Relaxed surfaces of Sn3TeS5 (P31m)

Miller indices refer to the conventional cell with roughly a = 6.5 Å, c = 6.2 Å. A slab's termination, or an adsorbate's site, needn't be the most stable one. Unless it was free, the lattice is the bulk crystal's, which may come from another functional.

A (0001) slab (15 S, 9 Sn and 3 Te atoms), relaxed in r2SCAN+rVV10 with the first 9 atoms held:
27
Lattice="6.4704 0 0 -3.2352 5.6035 0 0 0 29.9632" pbc="T T F"
Te 0 0 13.341
S 3.235 1.868 13.725
S 0 3.736 13.725
Sn 4.262 0 15.168
Sn 1.104 1.912 15.168
Sn -2.131 3.691 15.168
S 2.156 0 16.622
S -1.078 1.867 16.622
S 2.157 3.736 16.622
Te 0 0 7.112
S 3.235 1.868 7.518
S 0 3.736 7.518
Sn 4.265 0 8.958
Sn 1.103 1.91 8.958
Sn -2.132 3.693 8.958
S 2.151 0 10.404
S -1.075 1.862 10.404
S 2.16 3.741 10.404
Te 0 0 19.556
S 3.235 1.868 19.946
S 0 3.736 19.946
Sn 4.261 0 21.392
Sn 1.105 1.914 21.392
Sn -2.13 3.69 21.392
S 2.143 0 22.836
S -1.072 1.856 22.836
S 2.163 3.747 22.836

A (10-10) slab (30 S, 18 Sn and 6 Te atoms), relaxed in r2SCAN+rVV10:
54
Lattice="6.4704 0 0 0 12.4019 0 0 0 31.0906" pbc="T T F"
Sn 4.105 0.175 7.032
S 1.856 1.34 7.06
Te 6.186 6.846 7.45
S 3.443 4.599 8.916
S 3.138 11.069 8.903
S 5.341 1.507 9.031
Sn 1.15 0.342 9.118
Sn 1.431 5.773 9.261
S 5.2 7.927 9.317
S 0.042 11.001 10.622
Sn 4.389 6.062 10.781
Sn 4.351 12.365 10.764
S 0.014 4.569 10.879
S 2.117 7.482 10.917
S 2.209 1.503 11.02
Te 3.27 10.47 12.638
S 5.421 1.328 12.742
Sn 1.05 12.283 12.709
Te 3.295 4.268 12.772
Sn 1.048 6.075 12.815
S 5.42 7.498 12.802
S 0.03 10.812 14.542
S 2.186 1.306 14.585
Sn 4.367 12.256 14.615
S 0.042 4.601 14.66
Sn 4.37 6.07 14.69
S 2.183 7.521 14.657
S 5.418 1.32 16.434
S 3.277 10.802 16.43
Sn 1.134 12.271 16.401
S 3.265 4.611 16.549
Sn 1.132 6.055 16.476
S 5.421 7.506 16.506
S 2.185 1.297 18.289
S 2.186 7.529 18.348
Te 0.06 10.469 18.319
Sn 4.283 12.276 18.276
Sn 4.286 6.082 18.381
Te 0.035 4.269 18.452
S 5.445 7.704 20.071
S 5.353 1.281 20.174
S 3.249 10.77 20.211
Sn 1.116 6.164 20.326
Sn 1.153 12.263 20.31
S 3.277 4.8 20.469
S 1.965 1.726 21.774
Sn 4.666 11.974 21.829
Sn 4.385 6.543 21.973
S 2.106 7.708 22.06
S 6.373 4.868 22.187
S 0.208 10.8 22.174
Te 2.951 0.645 23.641
S 5.091 7.541 24.03
Sn 0.87 6.376 24.059

A (2-1-13) slab (35 S, 21 Sn and 7 Te atoms), relaxed in r2SCAN+rVV10 with the first 27 atoms held:
63
Lattice="11.207 0 0 5.6035 11.5174 0 0 0 28.6574" pbc="T T F"
Te 11.207 2.354 12.365
S 3.736 2.561 12.689
S 7.471 2.561 12.689
Sn 11.207 5.199 12.716
Sn 3.691 5.134 12.758
Sn 7.516 5.134 12.758
S 7.471 7.756 12.808
S 11.207 7.756 12.808
S 14.943 7.756 12.808
Te 11.207 11.145 14.107
S 7.471 11.352 14.431
S 14.943 11.352 14.431
Sn 1.912 2.408 14.5
Sn 9.295 2.408 14.5
Sn 5.604 2.473 14.458
S 5.604 5.03 14.55
S 9.34 5.029 14.55
S 13.074 5.029 14.55
Te 5.604 8.419 15.849
S 9.339 8.626 16.173
S 13.075 8.626 16.173
Sn 9.295 11.199 16.242
Sn 13.119 11.199 16.242
Sn 5.604 11.264 16.2
S 3.736 2.303 16.292
S 7.471 2.303 16.292
S 11.207 2.304 16.291
S 3.767 0.093 8.042
S 7.44 0.093 8.042
Te 11.207 0.485 7.97
Te 11.207 7.92 8.86
S 7.457 8.206 9.185
S 14.957 8.206 9.185
Sn 11.207 10.69 9.341
Sn 7.551 10.699 9.454
Sn 14.863 10.699 9.454
Te 5.604 5.136 10.588
S 9.335 5.333 10.929
S 13.079 5.333 10.929
Sn 9.294 7.9 11.04
Sn 13.12 7.9 11.04
Sn 5.604 7.983 11.008
S 5.604 10.46 11.313
S 9.356 10.478 11.265
S 13.058 10.478 11.265
Te 11.207 5.618 17.813
Sn 11.207 8.546 17.936
Sn 7.503 8.502 17.989
Sn 14.911 8.502 17.989
S 7.462 11.119 18.015
S 11.207 11.12 18.005
S 14.952 11.119 18.015
S 3.764 5.956 18.061
S 7.443 5.956 18.061
S 5.604 8.587 19.795
S 9.347 8.552 19.782
S 13.067 8.552 19.782
Sn 5.604 6.089 19.906
Sn 9.311 6.04 19.993
Sn 13.104 6.04 19.993
S 3.768 5.433 21.438
S 7.439 5.433 21.438
S 11.207 5.664 21.542

A (10-12) slab (20 S, 12 Sn and 4 Te atoms), relaxed in r2SCAN+rVV10 with the first 16 atoms held:
36
Lattice="6.4704 0 0 0 12.8082 0 0 0 26.762" pbc="T T F"
Sn 1.104 11.134 11.137
Te 3.235 7.02 11.325
S 2.156 0.703 11.483
Sn 4.339 9.578 11.998
S 5.392 11.878 12.387
S 0 5.572 12.566
Sn 1.027 7.905 12.924
S 2.157 10.243 13.292
S 3.235 3.937 13.47
Sn 4.339 6.231 13.85
Te 0 2.117 14.038
S 5.391 8.609 14.196
Sn 1.104 4.675 14.711
S 2.157 6.975 15.1
S 3.235 0.669 15.279
Sn 4.262 3.002 15.637
S 6.217 3.198 7.43
S 3.134 0.971 8.031
Te 6.436 12.057 8.598
Sn 4.282 3.022 8.752
Sn 1.047 1.882 9.27
S 2.329 4.062 9.607
S 3.216 10.46 9.831
Sn 4.227 12.749 10.259
S 6.467 8.859 10.742
S 5.432 2.257 10.787
S 5.402 5.343 15.996
S 6.453 11.88 16.076
Sn 1.122 1.43 16.535
S 2.162 3.762 16.902
Te 3.132 9.842 17.263
Sn 4.369 12.488 17.457
S 5.417 2.078 17.771
Sn 1.044 11.258 18.221
S 2.257 0.583 18.7
S 5.593 11.604 19.556
